Relaxed structures: R-3m PtCoO2(01-12) on I4/mmm TiH2(101)

2 cells of PtCoO2(01-12) on 4 of TiH2(101), with [2-1-10] along [1-3-1]; the film is strained by +1.0% and −4.2% in the plane and +1.4% along its normal. The learned potential PET-MAD placed the film on the substrate, for up to three pairs of terminations. DFT then relaxed up to 6 Å on each side of the interface, with the rest of the substrate held and the rest of the film rigid, and the same atoms of each slab alone.

The interface (10 Co, 32 H, 20 O, 10 Pt and 16 Ti atoms), relaxed in r2SCAN+rVV10:
88
Lattice="0.2467 5.4575 0 -6.1459 0 0 0 0 34.56" pbc="T T F"
H -5.634 1.544 6.894
H -2.561 1.544 6.894
H -3.974 4.272 6.894
H -0.901 4.272 6.894
Ti -4.069 2.461 7.679
Ti -0.996 2.461 7.679
Ti -5.482 5.189 7.679
Ti -2.409 5.189 7.679
H -4.189 0.664 8.27
H -1.116 0.664 8.27
H -5.602 3.393 8.27
H -2.529 3.393 8.27
H -4.134 2.504 9.521
H -1.061 2.504 9.521
H -5.547 5.233 9.521
H -2.474 5.233 9.521
Ti -4.254 0.712 10.177
Ti -1.181 0.712 10.177
Ti -5.667 3.441 10.177
Ti -2.594 3.441 10.177
H -5.787 1.643 10.792
H -2.714 1.643 10.792
H -4.127 4.372 10.792
H -1.054 4.372 10.792
H -4.344 0.767 12.071
H -1.269 0.756 12.088
H -5.751 3.489 12.073
H -2.685 3.502 12.075
Ti -5.878 1.693 12.703
Ti -2.815 1.707 12.684
Ti -4.229 4.444 12.697
Ti -1.137 4.415 12.715
H -4.323 2.631 13.338
H -1.265 2.597 13.347
H -2.648 5.357 13.347
H -5.747 5.36 13.4
H -5.88 1.708 14.626
H -2.881 1.72 14.628
H -1.133 4.396 14.626
H -4.255 4.461 14.599
H -1.362 0.79 15.286
Ti -1.271 2.571 15.31
Ti -4.396 2.676 15.274
Ti -2.696 5.339 15.294
Ti -5.715 5.339 15.364
H -2.805 3.566 15.517
H -4.45 0.865 15.801
H 0.161 3.57 16.127
O -1.861 5.144 17.108
O -1.918 2.406 17.151
Co -0.822 1.013 17.637
Co -0.719 3.743 17.648
Pt -3.844 2.352 17.779
Pt -3.761 5.076 17.763
O -5.783 2.324 18.28
O -5.682 5.062 18.276
O -1.39 1.014 19.578
O -1.263 3.743 19.568
Co -0.168 2.338 20.109
Co -0.049 5.069 20.111
Pt -3.286 0.97 20.158
Pt -3.161 3.707 20.159
O -5.215 0.932 20.679
O -5.089 3.663 20.68
O -0.674 2.358 21.945
O -0.55 5.085 21.947
Co -5.721 0.953 22.503
Pt -2.586 2.317 22.502
Co -5.598 3.682 22.503
Pt -2.462 5.046 22.502
O -4.504 2.277 23.054
O -4.381 5.005 23.054
O -0.088 0.977 24.315
O 0.036 3.706 24.315
Pt -2.009 0.937 24.837
Pt -1.885 3.666 24.837
Co -5.025 2.302 24.885
Co -4.901 5.031 24.885
O -3.93 0.895 25.418
O -3.807 3.624 25.418
O -5.52 2.323 26.728
O -5.396 5.052 26.728
Co -4.341 0.921 27.225
Pt -1.326 2.275 27.181
Co -4.218 3.649 27.225
Pt -1.203 5.004 27.181
O -3.195 2.245 27.77
O -3.072 4.974 27.77

The strained slab of R-3m PtCoO2(01-12) alone (10 Co, 20 O and 10 Pt atoms), relaxed in r2SCAN+rVV10:
40
Lattice="0.2467 5.4575 0 -6.1459 0 0 0 0 24" pbc="T T F"
O -2.009 2.369 6.72
O -1.886 5.098 6.72
Co -0.993 0.965 7.265
Pt -3.884 2.344 7.301
Co -0.869 3.694 7.265
Pt -3.761 5.072 7.301
O -5.842 2.291 7.771
O -5.718 5.02 7.771
O -1.4 0.989 9.082
O -1.277 3.717 9.082
Pt -3.308 0.952 9.64
Co -0.174 2.314 9.604
Pt -3.185 3.68 9.64
Co -0.05 5.043 9.604
O -5.221 0.911 10.174
O -5.098 3.64 10.174
O -0.68 2.339 11.448
O -0.557 5.067 11.448
Co -5.729 0.935 12.001
Pt -2.594 2.299 11.999
Co -5.606 3.664 12.001
Pt -2.47 5.028 11.999
O -4.512 2.258 12.552
O -4.388 4.987 12.552
O -0.096 0.959 13.812
O 0.028 3.688 13.812
Pt -2.017 0.919 14.334
Pt -1.893 3.648 14.334
Co -5.032 2.284 14.383
Co -4.909 5.012 14.383
O -3.938 0.877 14.915
O -3.815 3.606 14.915
O -5.528 2.305 16.226
O -5.404 5.034 16.226
Co -4.349 0.902 16.723
Pt -1.334 2.257 16.678
Co -4.226 3.631 16.723
Pt -1.211 4.986 16.678
O -3.203 2.227 17.268
O -3.08 4.956 17.268
